Relaxed structures: Im-3m Na(110) on P63/m Nb3Te4(10-10)

6 cells of Na(110) on 2 of Nb3Te4(10-10), with [1-1-1] along [0001]; the film is strained by +4.9% and +0.7% in the plane and −2.4% along its normal. The learned potential PET-MAD placed the film on the substrate, for up to three pairs of terminations. DFT then relaxed up to 6 Å on each side of the interface, with the rest of the substrate held and the rest of the film rigid, and the same atoms of each slab alone.

The interface (Na24Nb24Te32), relaxed in r2SCAN+rVV10:
80
Lattice="7.2964 0 0 0 10.7519 0 0 0 40.96" pbc="T T F"
Te 0.914 3.239 6.718
Te 4.562 3.239 6.718
Nb 0.912 5.915 6.714
Nb 4.561 5.915 6.714
Te 2.735 7.57 7.979
Te 6.383 7.57 7.979
Nb 2.739 4.706 8.352
Nb 6.387 4.706 8.352
Te 2.735 2.136 9.982
Te 6.383 2.136 9.982
Te 0.914 5.372 10.543
Te 4.562 5.372 10.543
Te 0.913 9.61 10.559
Te 4.561 9.61 10.559
Nb 2.735 7.571 11.042
Nb 6.383 7.571 11.042
Nb 0.912 1.538 11.99
Nb 4.56 1.538 11.99
Nb 2.736 3.838 12.202
Nb 6.384 3.838 12.202
Nb 0.912 8.547 13.145
Nb 4.56 8.547 13.145
Te 2.736 0 13.648
Te 6.384 0 13.648
Te 2.736 6.494 13.613
Te 6.384 6.494 13.613
Te 0.912 3.217 14.214
Te 4.56 3.217 14.214
Nb 0.912 0.667 15.809
Nb 4.56 0.667 15.809
Te 0.912 8.653 16.15
Te 4.56 8.653 16.15
Te 2.736 2.099 17.353
Te 6.384 2.099 17.353
Nb 2.736 10.085 17.694
Nb 6.384 10.085 17.694
Te 2.742 7.605 19.392
Te 6.39 7.604 19.394
Te 0.918 4.415 19.706
Te 4.566 4.415 19.706
Te 0.914 0.09 19.862
Te 4.563 0.09 19.861
Nb 2.743 2.362 20.269
Nb 6.391 2.362 20.269
Nb 0.919 6.983 21.398
Nb 4.564 6.983 21.398
Nb 2.735 9.334 21.547
Nb 6.383 9.333 21.548
Nb 0.928 3.39 22.233
Nb 4.575 3.39 22.233
Te 2.746 1.408 22.949
Te 6.395 1.409 22.949
Te 2.75 5.424 23.123
Te 6.398 5.425 23.122
Te 0.906 8.756 23.543
Te 4.553 8.756 23.544
Na 3.099 3.16 25.575
Na 6.747 3.163 25.573
Na 0.976 6.44 25.562
Na 4.624 6.44 25.563
Na 2.675 10.309 25.556
Na 6.323 10.311 25.555
Na 1.133 1.358 28.464
Na 4.781 1.358 28.464
Na 2.359 4.947 28.585
Na 6.007 4.944 28.585
Na 0.042 8.489 28.572
Na 3.691 8.49 28.573
Na 3.626 3.147 31.461
Na 7.274 3.147 31.461
Na 1.193 6.731 31.461
Na 4.842 6.731 31.461
Na 2.409 10.315 31.461
Na 6.058 10.315 31.461
Na 1.194 1.359 34.346
Na 4.842 1.359 34.346
Na 2.41 4.943 34.346
Na 6.058 4.943 34.346
Na 3.626 8.527 34.346
Na 7.274 8.527 34.346

The strained slab of Im-3m Na(110) alone (Na24), relaxed in r2SCAN+rVV10:
24
Lattice="7.2964 0 0 0 10.7519 0 0 0 22.4" pbc="T T F"
Na 3.608 3.146 6.962
Na 7.254 3.147 6.955
Na 1.193 6.724 6.962
Na 4.842 6.725 6.963
Na 2.401 10.31 6.958
Na 6.051 10.315 6.954
Na 1.189 1.362 9.695
Na 4.837 1.354 9.7
Na 2.41 4.945 9.706
Na 6.059 4.939 9.704
Na 3.622 8.527 9.7
Na 7.269 8.528 9.698
Na 3.623 3.152 12.627
Na 7.272 3.152 12.627
Na 1.191 6.736 12.627
Na 4.84 6.736 12.627
Na 2.407 10.32 12.627
Na 6.056 10.32 12.627
Na 1.192 1.364 15.512
Na 4.84 1.364 15.512
Na 2.408 4.948 15.512
Na 6.056 4.948 15.512
Na 3.624 8.532 15.512
Na 7.272 8.532 15.512
